Relaxed point defects in BiSbO4 (P-1)

Each is one defect in a periodic cell, named by the atoms that it adds and removes. Nearby atoms may have rearranged, and its site needn't be the most stable one. Unless it was free, the lattice is the bulk crystal's, which may come from another functional.

O in place of one Sb atom (Bi12O49Sb11, charge +3), loosely relaxed in r2SCAN:
72
Lattice="-1.8875 5.4828 7.5721 6.0497 -0.0866 7.558 8.9429 5.6304 -7.5758" pbc="T T T"
O 8.126 5.938 -5.195
O 9.428 6.439 -5.042
O 10.388 5.483 -4.861
O 5.07 2.848 -2.462
Sb 6.697 4.051 -2.296
O 8.294 5.209 -2.218
O 7.114 7.905 -1.629
Sb 8.869 6.991 -1.434
O 10.568 5.918 -1.12
Bi 4.984 6.738 -0.851
Bi 12.672 6.723 -0.797
O 9.76 8.74 -0.824
O 6.161 4.611 -0.423
O 1.423 0.6 0.187
O 8.443 6.432 0.411
Bi 9.809 4.395 0.856
O 4.799 2.555 0.977
O 3.993 5.188 1.234
O 11.905 5.28 1.385
O 7.581 3.236 1.531
Sb 5.8 4.152 1.467
O 7.287 8.738 1.477
Sb 5.53 9.641 1.499
O 6.355 5.93 2.192
Sb 8.01 7.043 2.273
O 9.649 8.333 2.345
O 2.539 3.045 2.601
O 1.62 5.602 2.782
O 9.338 5.692 2.777
Bi 4.209 1.577 2.856
Bi 3.853 6.998 2.868
Bi 11.531 7.102 2.901
O 5.411 3.45 3.363
O 5.159 8.996 3.372
O 7.992 2.041 4.154
O 7.727 7.56 4.166
O 0.588 2.052 4.441
Bi 1.668 3.955 4.512
Bi 9.286 4.121 4.676
O 3.817 5.355 4.745
O 11.444 5.353 4.75
Bi 8.921 9.61 4.827
O 11.063 10.931 4.839
O 3.443 2.778 5.218
O 10.784 8.333 5.151
Sb 5.091 3.963 5.297
O 6.701 5.074 5.292
Sb 12.411 9.562 5.263
Sb 7.613 1.252 5.94
O 1.45 5.872 5.896
O 5.851 2.218 5.982
Sb 7.299 6.823 6.017
O 5.547 7.764 5.971
O 9.019 5.844 6.159
Bi 3.387 6.657 6.629
O 8.215 8.464 6.585
O 8.466 2.98 6.7
O 4.549 4.611 7.133
O 11.991 10.132 7.189
O 7.008 6.215 7.95
Bi 0.459 4.301 8.413
Bi 8.019 4.164 8.533
O 10.503 8.048 8.532
O 3.377 2.48 8.597
O 2.401 5.112 8.841
O 6.109 3.499 9.145
Sb 4.26 4.155 9.056
O 4.694 6.011 9.704
Sb 6.404 6.989 9.826
O 8.049 8.122 9.937
O 3.761 3.475 10.907
O 5.061 5.043 12.714

O in place of one Sb atom (Bi12O49Sb11, charge -1), loosely relaxed in r2SCAN:
72
Lattice="-1.8875 5.4828 7.5721 6.0497 -0.0866 7.558 8.9429 5.6304 -7.5758" pbc="T T T"
O 8.126 5.959 -5.355
O 9.453 6.381 -5.083
O 10.349 5.388 -4.953
O 9.596 7.415 -3.114
O 5.045 2.841 -2.437
Sb 6.669 4.037 -2.297
O 8.283 5.16 -2.189
O 7.123 7.876 -1.702
Sb 8.862 6.922 -1.421
O 10.593 5.876 -1.068
O 9.756 8.623 -0.891
Bi 4.953 6.703 -0.822
O 6.198 4.61 -0.414
O 1.12 0.693 0.111
O 8.41 6.413 0.408
Bi 9.839 4.408 0.882
O 4.886 2.595 1.025
O 4.154 5.242 1.282
O 11.901 5.272 1.41
O 7.219 8.682 1.443
Sb 5.845 4.219 1.498
Sb 5.498 9.602 1.512
O 7.613 3.318 1.609
O 6.467 5.946 2.271
Sb 8.066 7.101 2.273
O 9.647 8.365 2.319
O 2.555 2.904 2.565
O 1.75 5.726 2.691
O 9.401 5.751 2.75
Bi 4.286 1.632 2.896
Bi 3.808 6.889 2.87
Bi 11.463 7.135 2.901
O 5.44 3.526 3.393
O 5.168 9.034 3.385
O 8.045 1.949 4.111
O 7.756 7.593 4.171
Bi 1.521 3.766 4.35
Bi 9.261 4.01 4.683
O 11.428 5.346 4.787
O 3.848 5.411 4.782
Bi 8.933 9.656 4.819
O 11.018 10.926 4.877
O 3.453 2.783 5.203
O 10.743 8.316 5.15
Sb 5.07 4 5.317
O 6.703 5.1 5.347
Sb 12.363 9.541 5.289
Sb 7.62 1.231 5.914
O 5.876 2.27 5.91
O 5.553 7.797 5.92
Sb 7.304 6.875 6.016
O 1.36 5.712 6.214
O 9.013 5.865 6.162
O 8.62 2.817 6.497
O 8.25 8.508 6.555
Bi 3.328 6.62 6.693
Bi 3.75 1.136 6.8
O 4.616 4.577 7.181
O 11.903 10.042 7.178
O 6.92 6.445 7.909
Bi 0.517 4.467 8.186
Bi 7.994 4.092 8.466
O 10.434 8.04 8.538
O 3.338 2.536 8.615
O 2.494 5.206 8.821
Sb 4.273 4.184 9.125
O 6.048 3.561 9.457
O 4.75 6.06 9.705
Sb 6.465 7.022 9.763
O 8.07 8.218 10.007
O 3.625 3.541 10.934
O 5.004 5.032 12.686

O in place of one Sb atom (Bi12O49Sb11, charge -3), loosely relaxed in r2SCAN:
72
Lattice="-1.8875 5.4828 7.5721 6.0497 -0.0866 7.558 8.9429 5.6304 -7.5758" pbc="T T T"
O 9.408 6.199 -5.476
O 8.257 5.598 -4.886
O 10.649 5.636 -4.891
O 9.319 7.421 -3.234
O 5.406 5.436 -2.754
O 5.053 2.808 -2.467
Sb 6.665 4.006 -2.276
O 8.275 5.095 -2.059
Sb 8.884 6.956 -1.454
O 7.119 7.964 -1.548
O 10.575 5.816 -1.16
O 9.991 8.479 -0.897
Bi 4.96 6.706 -0.791
O 6.13 4.55 -0.411
O 1.69 1.198 0.239
O 8.417 6.419 0.382
Bi 9.82 4.402 0.808
O 4.778 2.573 1.003
O 4.116 5.223 1.26
O 11.85 5.298 1.42
O 7.573 3.271 1.546
Sb 5.791 4.162 1.496
O 7.198 8.655 1.502
Sb 5.491 9.651 1.566
O 6.464 5.895 2.231
Sb 8.06 7.069 2.25
O 9.646 8.323 2.351
O 2.525 2.97 2.622
O 9.408 5.742 2.709
Bi 4.103 1.564 2.842
Bi 3.758 6.872 2.856
Bi 11.467 7.143 2.942
O 5.414 3.473 3.367
O 5.059 8.974 3.4
O 7.995 2.004 4.058
O 7.709 7.544 4.15
Bi 1.366 3.704 4.388
Bi 9.309 4.067 4.6
Bi 8.882 9.657 4.744
O 3.96 5.453 4.766
O 11.014 10.961 4.926
O 3.454 2.785 5.132
Sb 5.083 3.968 5.287
O 6.723 5.068 5.331
O 10.75 8.363 5.256
Sb 12.355 9.596 5.371
Sb 7.721 1.349 5.918
O 5.906 2.274 5.932
O 1.439 5.802 5.914
O 5.554 7.774 5.939
Sb 7.3 6.845 6.007
O 9.04 5.889 6.099
O 8.689 3.007 6.355
O 8.233 8.47 6.54
Bi 3.316 6.585 6.654
Bi 3.615 1.213 6.762
O 4.572 4.49 7.168
O 12.012 10.21 7.282
O 6.898 6.377 7.885
Bi 0.388 4.499 8.25
Bi 7.952 3.975 8.466
O 10.454 8.091 8.507
O 3.439 2.459 8.729
O 2.464 5.125 8.802
Sb 4.243 4.188 9.15
O 6.015 3.604 9.525
O 4.715 6.069 9.685
Sb 6.444 6.998 9.736
O 8.055 8.198 9.915
O 7.77 5.629 10.236
O 3.612 3.611 11.008
O 5.04 5.05 12.926

O in place of one Sb atom (Bi12O49Sb11, charge -5), loosely relaxed in r2SCAN:
72
Lattice="-1.8875 5.4828 7.5721 6.0497 -0.0866 7.558 8.9429 5.6304 -7.5758" pbc="T T T"
O 8.085 5.928 -5.267
O 9.459 7.478 -3.525
O 5.402 5.366 -2.727
O 5.007 2.79 -2.355
Sb 6.676 3.927 -2.244
O 8.358 4.766 -2.139
O 6.962 8.108 -1.49
O 10.751 5.405 -1.078
O 10.249 8.076 -0.976
Bi 12.345 6.804 -0.871
Bi 5.191 6.898 -0.902
O 6.215 4.561 -0.376
O 1.038 0.984 0.307
O 8.405 6.478 0.49
Bi 9.593 4.615 0.594
O 4.805 2.553 0.946
O 4.541 8.123 0.974
O 12.363 7.951 1.208
O 4.097 5.189 1.312
Sb 5.79 4.136 1.499
O 11.674 5.251 1.486
Sb 5.437 9.766 1.547
O 7.521 3.171 1.586
O 7.194 8.819 1.688
Sb 0.714 1.485 2.196
O 2.356 2.714 2.28
O 6.387 5.874 2.276
Sb 8.004 7.053 2.259
O 9.664 8.275 2.303
O 2.099 0.107 2.538
O 1.664 5.619 2.743
Bi 3.809 6.978 2.835
Bi 4.123 1.387 2.864
O 9.347 5.738 2.885
Bi 11.428 7.01 2.988
O 5.394 3.501 3.34
O 4.962 9.012 3.364
O 7.947 1.96 4.113
O 7.595 7.497 4.145
Bi 9.288 4.079 4.634
Bi 1.464 3.722 4.661
O 3.441 2.679 4.826
O 3.755 5.354 4.796
Bi 8.539 9.678 4.754
Sb 5.002 3.946 5.235
O 10.615 8.387 5.155
O 6.647 5.023 5.307
Sb 12.255 9.615 5.329
O 5.775 2.254 5.863
O 5.452 7.585 5.913
Sb 7.522 1.346 5.972
Sb 7.266 6.777 6.003
O 8.983 5.791 6.156
O 1.246 5.935 6.209
O 8.477 2.967 6.476
O 8.172 8.384 6.525
Bi 3.289 6.56 6.722
O 2.228 3.628 6.841
O 4.657 4.471 7.178
O 11.781 10.268 7.233
O 6.901 6.372 7.923
Bi 0.514 4.211 8.294
Bi 8.14 4.289 8.346
O 2.522 5.07 8.911
Sb 4.219 4.05 9.112
O 6 3.196 9.2
O 4.852 5.842 9.719
Sb 6.469 6.972 9.805
O 8.064 8.144 9.968
O 3.737 3.544 10.996
O 2.126 5.42 12.374
O 4.969 5.07 12.949

O in place of one Sb atom (Bi12O49Sb11, charge -7), loosely relaxed in r2SCAN:
72
Lattice="-1.8875 5.4828 7.5721 6.0497 -0.0866 7.558 8.9429 5.6304 -7.5758" pbc="T T T"
O 7.843 5.924 -5.637
O 11.178 5.635 -4.609
O 9.487 7.393 -3.17
O 4.946 2.923 -2.212
Sb 6.609 4.067 -2.168
O 8.246 5.146 -2.064
O 7.064 7.771 -1.749
Sb 8.901 6.977 -1.409
O 10.549 5.868 -1.049
O 9.612 8.675 -0.837
O 6.177 4.766 -0.324
O 8.314 6.513 0.419
Bi 9.665 4.373 0.677
O 2.914 1.458 0.872
O 4.991 2.697 1.046
Bi 2.026 3.87 1.04
O 4.609 7.954 1.175
O 11.604 4.998 1.346
O 4.133 5.28 1.344
Sb 5.845 4.292 1.599
Sb 5.431 9.62 1.64
O 7.575 3.289 1.658
O 7.249 8.83 1.781
O 6.508 5.99 2.335
Sb 8.116 7.137 2.311
O 9.735 8.256 2.29
O 9.345 5.678 2.727
Bi 3.977 1.433 2.794
Bi 11.535 6.98 2.793
O 2.658 3.116 2.901
Bi 3.713 6.817 2.936
O 5.385 3.684 3.422
O 5.019 9.046 3.523
O 7.996 1.93 4.021
O 7.753 7.574 4.215
Bi 9.224 4.025 4.616
Bi 1.464 3.73 4.668
Bi 8.995 9.909 4.727
O 11.39 5.374 4.831
O 3.658 5.464 4.884
O 10.737 8.252 4.975
O 11.053 10.867 4.962
Sb 12.344 9.42 5.237
Sb 4.913 4.066 5.29
O 6.553 5.212 5.277
O 3.353 2.836 5.455
O 5.758 2.312 5.69
Sb 7.458 1.268 5.802
Sb 7.294 6.876 6.024
O 8.954 5.739 6.101
O 1.145 5.797 6.103
O 5.596 7.914 6.077
O 8.354 2.921 6.332
Bi 10.857 6.729 6.687
O 8.474 8.298 6.688
Bi 2.971 6.621 6.987
Bi 4.296 0.989 7.085
O 4.723 4.577 7.192
O 11.826 9.711 7.163
O 6.578 0.724 7.433
O 6.905 6.372 7.882
Bi 0.236 4.796 8.481
O 3.426 2.424 8.56
O 2.602 5.009 8.764
Sb 4.321 4.101 9.072
O 6.056 3.364 9.35
O 4.82 5.94 9.681
Sb 6.465 6.97 9.704
O 8.067 8.175 9.887
O 7.754 5.602 10.245
O 3.679 3.426 10.883
O 4.903 5.013 12.591

O in place of one Sb atom (Bi12O49Sb11, charge +2, atomic moments summing to 0.9 μB), loosely relaxed in r2SCAN:
72
Lattice="-1.8875 5.4828 7.5721 6.0497 -0.0866 7.558 8.9429 5.6304 -7.5758" pbc="T T T"
O 8.124 5.968 -5.274
O 9.434 6.416 -5.055
O 10.348 5.449 -4.892
O 9.581 7.531 -3.088
O 5.052 2.845 -2.456
Sb 6.679 4.034 -2.301
O 8.278 5.169 -2.211
O 7.118 7.889 -1.66
Sb 8.854 6.932 -1.431
O 10.566 5.868 -1.074
Bi 4.985 6.741 -0.857
O 9.763 8.671 -0.83
O 6.159 4.607 -0.425
O 1.298 0.604 0.216
O 8.408 6.411 0.408
Bi 9.825 4.4 0.856
O 4.831 2.57 1.003
O 4.017 5.194 1.252
O 11.902 5.275 1.417
O 7.59 3.251 1.547
Sb 5.814 4.17 1.47
O 7.264 8.732 1.453
Sb 5.504 9.614 1.496
O 6.369 5.938 2.205
Sb 8.01 7.067 2.261
O 9.644 8.362 2.279
O 2.522 2.984 2.553
O 1.68 5.648 2.713
O 9.35 5.732 2.772
Bi 4.218 1.616 2.875
Bi 3.821 6.957 2.889
Bi 11.524 7.13 2.896
O 5.429 3.474 3.369
O 5.164 8.993 3.37
O 8.031 2.005 4.163
O 7.742 7.587 4.15
Bi 1.595 3.87 4.486
Bi 9.292 4.127 4.654
O 11.433 5.343 4.744
O 3.87 5.405 4.757
Bi 8.929 9.644 4.838
O 11.053 10.926 4.836
O 10.775 8.33 5.125
O 3.471 2.783 5.19
Sb 5.089 3.983 5.301
O 6.72 5.078 5.291
Sb 12.402 9.559 5.271
Sb 7.62 1.262 5.961
O 5.871 2.237 5.976
Sb 7.303 6.84 5.998
O 5.562 7.781 5.953
O 1.404 5.881 6.076
O 9.026 5.859 6.141
O 8.239 8.471 6.567
O 8.472 2.998 6.711
Bi 3.377 6.647 6.652
Bi 3.734 1.112 6.773
O 4.57 4.594 7.146
O 11.938 10.084 7.179
O 6.997 6.252 7.921
Bi 0.495 4.338 8.332
Bi 8.031 4.171 8.536
O 10.468 8.031 8.534
O 3.36 2.51 8.607
O 2.41 5.14 8.847
Sb 4.271 4.166 9.067
O 6.114 3.524 9.197
O 4.716 6.019 9.715
Sb 6.428 7.002 9.811
O 8.05 8.161 9.966
O 3.774 3.492 10.917
O 5.046 5.047 12.754

O in place of one Sb atom (Bi12O49Sb11, charge -2, atomic moments summing to 0.9 μB), loosely relaxed in r2SCAN:
72
Lattice="-1.8875 5.4828 7.5721 6.0497 -0.0866 7.558 8.9429 5.6304 -7.5758" pbc="T T T"
O 8.03 5.97 -5.37
O 9.371 6.421 -5.18
O 10.254 5.433 -4.927
O 9.547 7.382 -3.16
O 5.056 2.84 -2.44
Sb 6.678 4.033 -2.29
O 8.296 5.141 -2.156
O 7.135 7.887 -1.681
Sb 8.893 6.934 -1.433
O 10.611 5.859 -1.083
O 9.832 8.579 -0.932
Bi 4.967 6.709 -0.821
O 6.197 4.6 -0.409
O 1.146 0.809 0.121
O 8.428 6.429 0.405
Bi 9.82 4.41 0.86
O 4.878 2.592 1.025
O 4.152 5.234 1.287
O 11.861 5.247 1.397
Sb 5.842 4.212 1.499
O 7.199 8.665 1.463
Sb 5.487 9.603 1.517
O 7.607 3.306 1.605
O 6.471 5.936 2.262
Sb 8.07 7.092 2.279
O 9.643 8.328 2.379
O 2.552 2.871 2.575
O 1.761 5.728 2.69
O 9.387 5.721 2.748
Bi 4.292 1.613 2.889
Bi 3.801 6.878 2.868
Bi 11.462 7.136 2.904
O 5.436 3.533 3.386
O 5.16 9.037 3.39
O 8.056 1.963 4.111
O 7.734 7.574 4.176
Bi 1.481 3.701 4.395
Bi 9.275 4.019 4.68
O 11.444 5.349 4.797
O 3.881 5.435 4.784
Bi 8.926 9.653 4.798
O 11.026 10.927 4.882
O 3.452 2.789 5.205
O 10.758 8.311 5.161
Sb 5.073 4.005 5.309
O 6.715 5.096 5.348
Sb 12.37 9.543 5.299
Sb 7.629 1.261 5.92
O 5.874 2.284 5.872
O 5.566 7.802 5.935
Sb 7.312 6.869 6.022
O 1.372 5.738 6.176
O 9.029 5.869 6.157
O 8.638 2.855 6.482
O 8.271 8.493 6.55
Bi 3.327 6.612 6.694
Bi 3.748 1.147 6.802
O 4.62 4.57 7.178
O 11.914 10.049 7.188
O 6.925 6.438 7.91
Bi 0.507 4.474 8.169
Bi 7.988 4.058 8.494
O 10.438 8.032 8.535
O 3.332 2.541 8.623
O 2.536 5.229 8.836
Sb 4.263 4.198 9.128
O 6.032 3.563 9.464
O 4.775 6.066 9.724
Sb 6.481 7.022 9.767
O 8.077 8.223 9.994
O 3.627 3.542 10.943
O 5.014 5.031 12.716

O in place of one Sb atom (Bi12O49Sb11, charge -4, atomic moments summing to 0.9 μB), loosely relaxed in r2SCAN:
72
Lattice="-1.8875 5.4828 7.5721 6.0497 -0.0866 7.558 8.9429 5.6304 -7.5758" pbc="T T T"
O 8.09 5.998 -5.268
O 5.456 5.405 -2.737
O 5.038 2.821 -2.405
Sb 6.716 3.958 -2.233
O 8.427 4.749 -2.032
O 6.994 8.093 -1.477
O 10.969 5.214 -1.053
Bi 5.209 6.899 -0.905
Bi 12.518 6.681 -0.831
O 10.307 7.516 -0.815
O 6.176 4.557 -0.378
O 1.108 1.056 0.353
Bi 9.598 4.607 0.528
O 8.338 6.475 0.47
Bi 9.283 9.968 0.891
O 4.767 2.573 0.969
O 4.6 8.149 0.983
O 12.304 8.019 1.132
O 4.104 5.223 1.324
Sb 5.78 4.15 1.508
O 11.721 5.268 1.461
O 7.507 3.183 1.571
Sb 5.468 9.79 1.572
O 7.221 8.849 1.739
Sb 0.674 1.606 2.236
O 2.341 2.797 2.329
O 6.397 5.862 2.315
Sb 8.017 7.034 2.262
O 9.639 8.29 2.323
O 2.026 0.212 2.68
O 9.392 5.739 2.841
Bi 3.822 7.023 2.826
Bi 4.115 1.432 2.866
Bi 11.431 7.008 2.936
O 5.369 3.482 3.35
O 5.022 9.054 3.383
O 8.002 1.935 4.109
O 0.399 2.109 4.054
O 7.621 7.45 4.153
Bi 1.504 3.93 4.479
Bi 9.322 4.072 4.607
O 3.767 5.385 4.767
Bi 8.603 9.594 4.766
O 3.401 2.726 4.965
O 10.657 8.394 5.148
Sb 4.979 3.941 5.243
Sb 12.326 9.59 5.303
O 6.634 4.981 5.358
O 5.819 2.261 5.886
O 5.462 7.595 5.893
Sb 7.57 1.333 5.974
Sb 7.255 6.747 5.999
O 8.976 5.744 6.173
O 1.281 5.845 6.243
O 8.582 2.917 6.454
O 8.202 8.317 6.547
O 1.404 3.251 6.686
Bi 3.298 6.601 6.71
O 4.457 4.453 7.134
O 11.921 10.274 7.256
O 6.834 6.324 7.899
Bi 8.184 4.314 8.271
O 2.448 5.087 8.875
O 5.976 3.263 9.108
Sb 4.172 4.089 9.094
O 4.805 5.881 9.706
Sb 6.456 6.987 9.771
O 8.059 8.161 9.9
O 7.725 5.565 10.234
O 3.747 3.549 10.966
O 2.239 5.437 12.377
O 5.038 5.054 12.936

O in place of one Sb atom (Bi12O49Sb11, charge -6, atomic moments summing to 0.9 μB), loosely relaxed in r2SCAN:
72
Lattice="-1.8875 5.4828 7.5721 6.0497 -0.0866 7.558 8.9429 5.6304 -7.5758" pbc="T T T"
O 7.759 5.88 -5.186
O 11.093 5.625 -4.712
O 9.413 7.468 -3.176
O 4.94 2.922 -2.158
Sb 6.619 4.07 -2.144
O 8.272 5.146 -2.018
O 7.065 7.819 -1.633
Sb 8.889 6.998 -1.416
O 10.599 5.953 -1.136
O 9.665 8.727 -0.843
O 6.187 4.8 -0.305
O 0.655 0.548 -0.062
O 8.416 6.537 0.433
O 3.045 1.23 0.726
Bi 9.643 4.384 0.74
O 4.909 2.749 0.989
Bi 1.997 4.166 0.993
O 4.551 8.016 1.194
O 11.618 5.074 1.316
O 4.116 5.335 1.385
O 7.544 3.302 1.615
Sb 5.813 4.308 1.597
Sb 5.433 9.669 1.639
O 7.233 8.841 1.702
O 6.482 6.027 2.307
Sb 8.119 7.14 2.319
O 9.67 8.344 2.372
Bi 3.968 1.434 2.681
O 2.622 3.107 2.739
O 9.291 5.645 2.746
Bi 11.788 6.839 2.83
Bi 3.74 6.912 2.988
O 5.415 3.624 3.417
O 12.701 8.979 3.359
O 4.994 8.99 3.544
O 7.921 1.986 4.06
O 7.728 7.583 4.22
Bi 1.43 3.794 4.475
Bi 9.004 9.757 4.597
Bi 9.171 4.009 4.682
O 11.43 5.39 4.848
O 11.044 10.849 4.822
O 3.735 5.402 4.866
O 10.746 8.267 5.022
Sb 4.984 4.013 5.296
O 6.605 5.19 5.285
Sb 12.35 9.448 5.263
O 3.339 2.804 5.362
O 5.734 2.208 5.751
Sb 7.471 1.215 5.883
O 1.255 5.87 5.88
Sb 7.291 6.886 6.048
O 5.585 7.898 6.095
O 8.955 5.754 6.158
O 8.279 2.92 6.414
Bi 10.861 6.759 6.722
O 8.449 8.335 6.664
Bi 3.827 1.078 6.753
Bi 3.019 6.588 6.945
O 4.806 4.448 7.209
O 11.717 9.796 7.16
O 6.923 6.4 7.927
Bi 0.323 4.655 8.466
O 3.539 2.334 8.596
O 2.636 4.866 8.791
Sb 4.364 4.049 9.11
O 6.14 3.484 9.498
O 4.778 5.968 9.638
Sb 6.41 7.013 9.756
O 8.027 8.221 9.931
O 7.729 5.654 10.284
O 4.933 5 12.568

Bi in place of one O atom (Bi13O47Sb12, charge +1), loosely relaxed in r2SCAN:
72
Lattice="-1.8875 5.4828 7.5721 6.0497 -0.0866 7.558 8.9429 5.6304 -7.5758" pbc="T T T"
O 7.85 6.049 -5.469
O 9.326 7.554 -3.395
O 5.015 2.849 -2.401
Sb 6.638 4.065 -2.3
O 8.257 5.16 -2.251
Sb 8.878 6.928 -1.564
O 7.104 7.793 -1.615
O 10.575 5.91 -1.31
O 9.729 8.608 -1.04
Bi 4.931 6.728 -0.767
Bi 12.537 6.733 -0.749
O 6.238 4.611 -0.4
O 1.037 0.718 0.252
O 8.547 6.484 0.357
Bi 9.732 4.391 0.747
O 12.003 8.139 0.981
O 4.793 2.606 1.1
O 11.723 5.232 1.214
O 4.13 5.297 1.182
Sb 5.818 4.217 1.5
O 7.213 8.71 1.463
Sb 5.48 9.692 1.493
O 7.531 3.235 1.658
Sb 0.609 1.347 2.202
O 6.424 5.961 2.179
Sb 8.031 7.068 2.216
O 9.638 8.25 2.448
Bi 3.085 2.622 2.637
O 9.329 5.681 2.742
O 1.819 5.782 2.688
O 8.578 10.786 2.72
Bi 11.456 6.939 2.912
Bi 3.857 6.98 2.893
Bi 5.271 1.006 3.415
O 5.386 3.681 3.413
O 5.058 9.105 3.36
O 7.672 7.548 4.119
O 7.961 1.906 4.156
Bi 9.272 4.06 4.618
Bi 8.956 9.582 4.633
Bi 1.352 4.153 4.799
O 11.327 5.315 4.796
O 11.126 10.841 4.783
O 3.752 5.492 4.856
O 10.801 8.225 5.089
O 3.321 2.878 5.208
Sb 4.982 4.051 5.323
Sb 12.396 9.407 5.316
O 6.627 5.117 5.484
O 5.792 2.27 5.843
O 5.508 7.816 5.91
Sb 7.272 6.93 5.964
Sb 7.557 1.326 6.059
O 8.941 5.816 6.236
O 1.341 5.856 6.258
O 8.283 8.475 6.514
O 8.555 2.899 6.578
Bi 3.375 6.722 6.739
O 11.861 10.037 7.132
O 4.471 4.547 7.182
O 6.965 6.587 7.91
Bi 8.032 4.527 8.169
Bi 0.624 4.295 8.528
O 10.476 8.05 8.556
O 5.941 3.092 9.047
Sb 4.236 3.988 9.068
O 2.659 5.181 9.222
O 5.126 5.739 9.624
Sb 6.559 7.062 9.82
O 8.092 8.313 10.055
O 3.863 3.392 10.973
O 5.008 5.054 12.795

Bi in place of one O atom (Bi13O47Sb12, charge +3), loosely relaxed in r2SCAN:
72
Lattice="-1.8875 5.4828 7.5721 6.0497 -0.0866 7.558 8.9429 5.6304 -7.5758" pbc="T T T"
O 8.171 5.997 -5.361
O 9.203 7.533 -3.327
O 5.018 2.786 -2.549
Sb 6.609 4.034 -2.308
O 8.228 5.089 -2.212
O 7.058 7.78 -1.565
Sb 8.825 6.834 -1.521
O 10.556 5.835 -1.313
O 9.742 8.487 -0.964
Bi 4.917 6.724 -0.795
Bi 12.545 6.711 -0.808
O 6.13 4.486 -0.42
O 1.127 0.821 0.287
O 8.497 6.39 0.371
Bi 9.836 4.382 0.757
Bi 9.443 9.926 0.933
O 12.121 8.065 1.015
O 4.54 8.203 0.975
O 11.849 5.289 1.227
O 4.704 2.566 1.28
O 4.129 5.145 1.343
Sb 5.899 4.154 1.484
Sb 5.598 9.773 1.502
O 7.589 3.21 1.649
O 7.32 8.775 1.613
O 6.462 5.924 2.157
Sb 8.08 7.023 2.232
Sb 0.851 1.51 2.251
O 9.683 8.228 2.448
O 1.754 5.666 2.617
O 9.403 5.652 2.721
O 2.181 0.08 2.781
Bi 3.151 3.779 2.803
Bi 11.52 6.95 2.895
Bi 3.931 7.145 2.867
Bi 4.713 1.014 3.048
O 5.052 9.138 3.338
O 5.398 3.659 3.439
O 7.672 7.462 4.119
O 7.994 1.891 4.158
Bi 9.306 4.007 4.505
Bi 8.949 9.596 4.607
O 11.303 5.296 4.829
O 3.853 5.458 4.786
O 11.085 10.807 4.821
Bi 0.967 4.023 4.867
O 3.397 2.797 5.06
O 10.733 8.239 5.181
Sb 12.352 9.402 5.334
Sb 4.989 3.97 5.379
O 6.659 5.009 5.683
O 5.463 7.761 5.829
O 5.836 2.255 5.943
Sb 7.574 1.303 6.034
Sb 7.239 6.972 5.959
O 1.309 5.761 6.234
O 8.882 5.835 6.282
O 8.659 2.853 6.492
O 8.25 8.501 6.497
Bi 3.293 6.668 6.653
O 4.409 4.552 7.174
O 11.987 10.114 7.152
Bi 7.743 4.457 7.739
O 6.768 6.518 7.887
O 2.586 5.103 8.993
O 5.989 3.291 9.074
Sb 4.219 3.992 9.076
O 4.859 5.826 9.829
Sb 6.497 6.972 9.833
O 8.075 8.225 10.018
O 3.782 3.422 10.98
O 5.032 4.971 12.848

Bi in place of one O atom (Bi13O47Sb12, charge +5), loosely relaxed in r2SCAN:
72
Lattice="-1.8875 5.4828 7.5721 6.0497 -0.0866 7.558 8.9429 5.6304 -7.5758" pbc="T T T"
O 8.062 5.849 -5.196
O 9.304 7.576 -3.381
O 5.019 2.808 -2.489
Sb 6.622 4.05 -2.319
O 8.235 5.126 -2.287
O 7.07 7.789 -1.648
Sb 8.825 6.847 -1.543
O 10.539 5.862 -1.349
O 2.651 2.955 -0.997
Bi 12.557 6.715 -0.876
O 9.664 8.55 -0.944
Bi 4.968 6.742 -0.846
O 6.174 4.542 -0.431
O 8.47 6.38 0.335
O 0.942 0.938 0.376
Bi 9.805 4.382 0.764
O 4.948 2.46 1.121
O 11.811 5.26 1.247
O 4.092 5.028 1.366
Sb 5.926 4.148 1.466
Sb 5.52 9.698 1.465
O 7.286 8.787 1.566
O 7.634 3.26 1.743
O 6.434 5.938 2.142
Sb 8.063 7.04 2.186
Sb 0.564 1.434 2.264
O 9.693 8.241 2.314
O 2.287 0.658 2.626
O 1.801 5.682 2.621
O 9.392 5.672 2.694
Bi 11.488 6.923 2.875
Bi 3.939 7.166 2.893
Bi 4.709 1.039 2.982
Bi 3.171 3.895 3.036
O 5.04 9.087 3.331
O 5.355 3.635 3.412
O 7.723 7.515 4.088
O 8.07 1.856 4.213
Bi 9.303 4.013 4.487
Bi 8.911 9.593 4.611
O 3.778 5.316 4.685
O 11.101 10.837 4.747
O 11.318 5.31 4.786
Bi 0.872 4.154 4.917
O 10.711 8.268 5.136
O 3.434 2.84 5.187
Sb 12.333 9.426 5.306
Sb 5.056 3.991 5.438
O 6.707 5.063 5.577
O 5.462 7.765 5.832
O 5.845 2.258 5.928
Sb 7.248 6.99 5.927
Sb 7.562 1.37 6.105
O 8.918 5.876 6.288
O 1.23 5.769 6.423
O 8.249 8.567 6.402
Bi 3.274 6.769 6.747
O 11.918 10.077 7.136
O 4.709 4.588 7.289
Bi 7.926 4.565 7.793
O 6.894 6.623 7.901
Bi 0.499 4.348 8.487
O 10.505 8.061 8.516
O 3.499 2.344 8.624
O 2.638 5.002 9.009
Sb 4.35 3.977 9.137
O 6.212 3.196 9.346
O 4.959 5.768 9.87
Sb 6.535 6.999 9.856
O 8.099 8.259 10.078
O 3.899 3.403 11.007
O 4.993 5.032 12.949
